Relaxed crystal structures

Ni7PdS16 (R-3), relaxed in r2SCAN:
{"group": "R-3", "cell": {"a": 8.092, "c": 19.819}, "sites": [["Ni", "3a", 0, 0, 0], ["Ni", "9d", 0.5, 0, 0.5], ["Ni", "9e", 0.5, 0, 0], ["Pd", "3b", 0, 0, 0.5], ["S", "6c", 0, 0, 0.1984], ["S", "6c", 0, 0, 0.3029], ["S", "18f", 0.0262, 0.2624, 0.0661], ["S", "18f", 0.027, 0.2714, 0.5676]]}

CuNi7S16 (P-1), relaxed in HSE06:
{"group": "P-1", "cell": {"a": 8.092, "b": 8.102, "c": 8.134, "alpha": 119.6, "beta": 119.75, "gamma": 90.08}, "sites": [["Cu", "1a", 0, 0, 0], ["Ni", "1b", 0, 0, 0.5], ["Ni", "1c", 0, 0.5, 0], ["Ni", "1d", 0.5, 0, 0], ["Ni", "1e", 0.5, 0.5, 0], ["Ni", "1f", 0.5, 0, 0.5], ["Ni", "1g", 0, 0.5, 0.5], ["Ni", "1h", 0.5, 0.5, 0.5], ["S", "2i", 0.0954, 0.7001, 0.3967], ["S", "2i", 0.1963, 0.0938, 0.8969], ["S", "2i", 0.1975, 0.8018, 0.1044], ["S", "2i", 0.2061, 0.3149, 0.4125], ["S", "2i", 0.2995, 0.4027, 0.1014], ["S", "2i", 0.3004, 0.6994, 0.8971], ["S", "2i", 0.3052, 0.2032, 0.6109], ["S", "2i", 0.4063, 0.8026, 0.6034]]}

Ni7VS16 (R-3), relaxed in r2SCAN:
{"group": "R-3", "cell": {"a": 8.084, "c": 19.789}, "sites": [["Ni", "3a", 0, 0, 0], ["Ni", "9d", 0.5, 0, 0.5], ["Ni", "9e", 0.5, 0, 0], ["V", "3b", 0, 0, 0.5], ["S", "6c", 0, 0, 0.1981], ["S", "6c", 0, 0, 0.3028], ["S", "18f", 0.0244, 0.261, 0.0657], ["S", "18f", 0.0279, 0.2668, 0.5667]]}

BiNi7S16 (R-3), relaxed in r2SCAN:
{"group": "R-3", "cell": {"a": 8.273, "c": 20.119}, "sites": [["Bi", "3a", 0, 0, 0], ["Ni", "3b", 0, 0, 0.5], ["Ni", "9d", 0.5, 0, 0.5], ["Ni", "9e", 0.5, 0, 0], ["S", "6c", 0, 0, 0.1969], ["S", "6c", 0, 0, 0.3004], ["S", "18f", 0.0259, 0.2937, 0.0733], ["S", "18f", 0.0289, 0.2632, 0.5664]]}

Ni7InS16 (R-3), relaxed in r2SCAN:
{"group": "R-3", "cell": {"a": 8.174, "c": 19.964}, "sites": [["Ni", "3a", 0, 0, 0], ["Ni", "9d", 0.5, 0, 0.5], ["Ni", "9e", 0.5, 0, 0], ["In", "3b", 0, 0, 0.5], ["S", "6c", 0, 0, 0.1984], ["S", "6c", 0, 0, 0.3024], ["S", "18f", 0.0264, 0.2808, 0.5703], ["S", "18f", 0.0272, 0.2648, 0.066]]}

Ni7AlS16 (R-3), relaxed in r2SCAN:
{"group": "R-3", "cell": {"a": 8.086, "c": 19.748}, "sites": [["Ni", "3a", 0, 0, 0], ["Ni", "9d", 0.5, 0, 0.5], ["Ni", "9e", 0.5, 0, 0], ["Al", "3b", 0, 0, 0.5], ["S", "6c", 0, 0, 0.1973], ["S", "6c", 0, 0, 0.3018], ["S", "18f", 0.0258, 0.2657, 0.0657], ["S", "18f", 0.027, 0.2663, 0.5666]]}

Ni7MnS16 (R-3), relaxed in r2SCAN:
{"group": "R-3", "cell": {"a": 8.112, "c": 19.852}, "sites": [["Ni", "3a", 0, 0, 0], ["Ni", "9d", 0.5, 0, 0.5], ["Ni", "9e", 0.5, 0, 0], ["Mn", "3b", 0, 0, 0.5], ["S", "6c", 0, 0, 0.1977], ["S", "6c", 0, 0, 0.3026], ["S", "18f", 0.0263, 0.2714, 0.5678], ["S", "18f", 0.0273, 0.2618, 0.0656]]}

MgNi7S16 (R-3), relaxed in r2SCAN:
{"group": "R-3", "cell": {"a": 8.137, "c": 19.875}, "sites": [["Mg", "3a", 0, 0, 0], ["Ni", "3b", 0, 0, 0.5], ["Ni", "9d", 0.5, 0, 0.5], ["Ni", "9e", 0.5, 0, 0], ["S", "6c", 0, 0, 0.1974], ["S", "6c", 0, 0, 0.3018], ["S", "18f", 0.0262, 0.2744, 0.0687], ["S", "18f", 0.0283, 0.2629, 0.5659]]}

CuNi7S16 (P-1), relaxed in HSEsol:
{"group": "P-1", "cell": {"a": 7.979, "b": 7.987, "c": 8.014, "alpha": 119.65, "beta": 119.82, "gamma": 90.03}, "sites": [["Cu", "1a", 0, 0, 0], ["Ni", "1b", 0, 0, 0.5], ["Ni", "1c", 0, 0.5, 0], ["Ni", "1d", 0.5, 0, 0], ["Ni", "1e", 0.5, 0.5, 0], ["Ni", "1f", 0.5, 0, 0.5], ["Ni", "1g", 0, 0.5, 0.5], ["Ni", "1h", 0.5, 0.5, 0.5], ["S", "2i", 0.0938, 0.6993, 0.3955], ["S", "2i", 0.1964, 0.092, 0.8951], ["S", "2i", 0.1972, 0.8019, 0.1059], ["S", "2i", 0.2054, 0.3152, 0.411], ["S", "2i", 0.3004, 0.4043, 0.1023], ["S", "2i", 0.3008, 0.6985, 0.896], ["S", "2i", 0.3055, 0.2023, 0.6115], ["S", "2i", 0.4082, 0.8029, 0.6045]]}
